Relaxed surfaces of Y3O2 (P63/mmc)

Miller indices refer to the conventional cell with roughly a = 3.7 Å, c = 18.2 Å. A slab's termination, or an adsorbate's site, needn't be the most stable one. Unless it was free, the lattice is the bulk crystal's, which may come from another functional.

A (0001) slab with Y2O2 beyond the crystal's formula (6 O and 8 Y atoms), relaxed in r2SCAN:
14
Lattice="3.7403 0 0 -1.8701 3.2392 0 0 0 36.3575" pbc="T T F"
Y 1.87 1.08 7.715
O 0 2.159 8.168
O 1.87 1.08 9.991
Y 0 2.159 10.569
Y 1.87 1.08 13.657
Y 0 2.159 16.729
O 1.87 1.08 17.253
O 0 2.159 19.104
Y 1.87 1.08 19.629
Y 0 2.159 22.7
Y 1.87 1.08 25.788
O 0 2.159 26.366
O 1.87 1.08 28.19
Y 0 2.159 28.642

A (0001) slab with Y beyond the crystal's formula (10 O and 16 Y atoms), relaxed in r2SCAN:
26
Lattice="3.7403 0 0 0 6.4783 0 0 0 36.3575" pbc="T T F"
O 0 4.341 7.678
Y 1.87 5.543 7.687
Y 0 2.163 7.777
O 1.87 1.304 8.33
O 1.87 5.333 9.881
Y 1.87 1.02 10.613
Y 0 4.395 10.623
Y 0 2.178 13.489
Y 1.87 5.387 13.719
Y 1.87 1.088 16.721
Y 0 4.31 16.736
O 1.87 5.406 17.241
O 0 2.152 17.275
O 1.87 1.073 19.116
O 0 4.327 19.082
Y 0 2.169 19.622
Y 1.87 5.39 19.636
Y 1.87 1.091 22.639
Y 0 4.301 22.868
Y 0 2.083 25.735
Y 1.87 5.458 25.744
O 1.87 1.146 26.476
O 1.87 5.175 28.027
Y 0 4.315 28.581
Y 1.87 0.936 28.67
O 0 2.137 28.679

A (0001) slab (4 O and 6 Y atoms), relaxed in r2SCAN:
10
Lattice="3.7403 0 0 -1.8701 3.2392 0 0 0 31.6058" pbc="T T F"
O 1.87 1.08 7.83
Y 0 2.159 8.262
Y 1.87 1.08 11.232
Y 0 2.159 14.354
O 1.87 1.08 14.882
O 0 2.159 16.723
Y 1.87 1.08 17.252
Y 0 2.159 20.374
Y 1.87 1.08 23.344
O 0 2.159 23.775

A (0001) slab with Y4 beyond the crystal's formula (8 O and 16 Y atoms), relaxed in r2SCAN:
24
Lattice="3.7403 0 0 0 6.4783 0 0 0 36.3575" pbc="T T F"
Y 0 2.277 7.747
Y 1.87 5.445 7.876
O 0 4.376 8.069
O 1.87 5.439 10.088
Y 1.87 1.109 10.588
Y 0 4.365 10.551
Y 0 2.163 13.503
Y 1.87 5.394 13.628
Y 1.87 1.085 16.724
Y 0 4.314 16.731
O 0 2.155 17.272
O 1.87 5.402 17.253
O 1.87 1.076 19.105
O 0 4.323 19.085
Y 0 2.164 19.627
Y 1.87 5.394 19.633
Y 1.87 1.085 22.73
Y 0 4.315 22.854
Y 0 2.114 25.806
Y 1.87 5.37 25.77
O 1.87 1.039 26.269
O 0 2.103 28.289
Y 1.87 1.033 28.481
Y 0 4.202 28.611

A (0001) slab with Y7 beyond the crystal's formula (10 O and 22 Y atoms), relaxed in r2SCAN:
32
Lattice="3.7403 0 0 0 6.4783 0 0 0 45.4351" pbc="T T F"
O 0 2.178 7.378
Y 1.87 1.154 7.777
Y 0 4.258 7.894
Y 1.87 5.372 10.597
Y 0 2.134 10.691
Y 0 4.292 13.513
Y 1.87 1.056 13.57
Y 0 2.135 16.712
Y 1.87 5.368 16.712
O 1.87 1.051 17.255
O 0 4.292 17.264
O 0 2.131 19.095
O 1.87 5.371 19.099
Y 1.87 1.052 19.612
Y 0 4.291 19.615
Y 0 2.132 22.718
Y 1.87 5.372 22.718
Y 1.87 1.052 25.823
Y 0 4.291 25.82
O 0 2.131 26.34
O 1.87 5.371 26.336
O 1.87 1.051 28.18
O 0 4.292 28.171
Y 0 2.135 28.723
Y 1.87 5.368 28.723
Y 1.87 1.056 31.865
Y 0 4.292 31.922
Y 0 2.134 34.744
Y 1.87 5.372 34.838
Y 0 4.258 37.541
Y 1.87 1.154 37.658
O 0 2.178 38.057

A (0001) slab with Y2 beyond the crystal's formula (4 O and 8 Y atoms), relaxed in r2SCAN:
12
Lattice="3.7403 0 0 -1.8701 3.2392 0 0 0 36.3575" pbc="T T F"
O 1.87 1.08 7.23
Y 0 2.159 7.665
Y 1.87 1.08 10.685
Y 0 2.159 13.631
Y 1.87 1.08 16.731
O 0 2.159 17.259
O 1.87 1.08 19.099
Y 0 2.159 19.626
Y 1.87 1.08 22.727
Y 0 2.159 25.673
Y 1.87 1.08 28.693
O 0 2.159 29.128
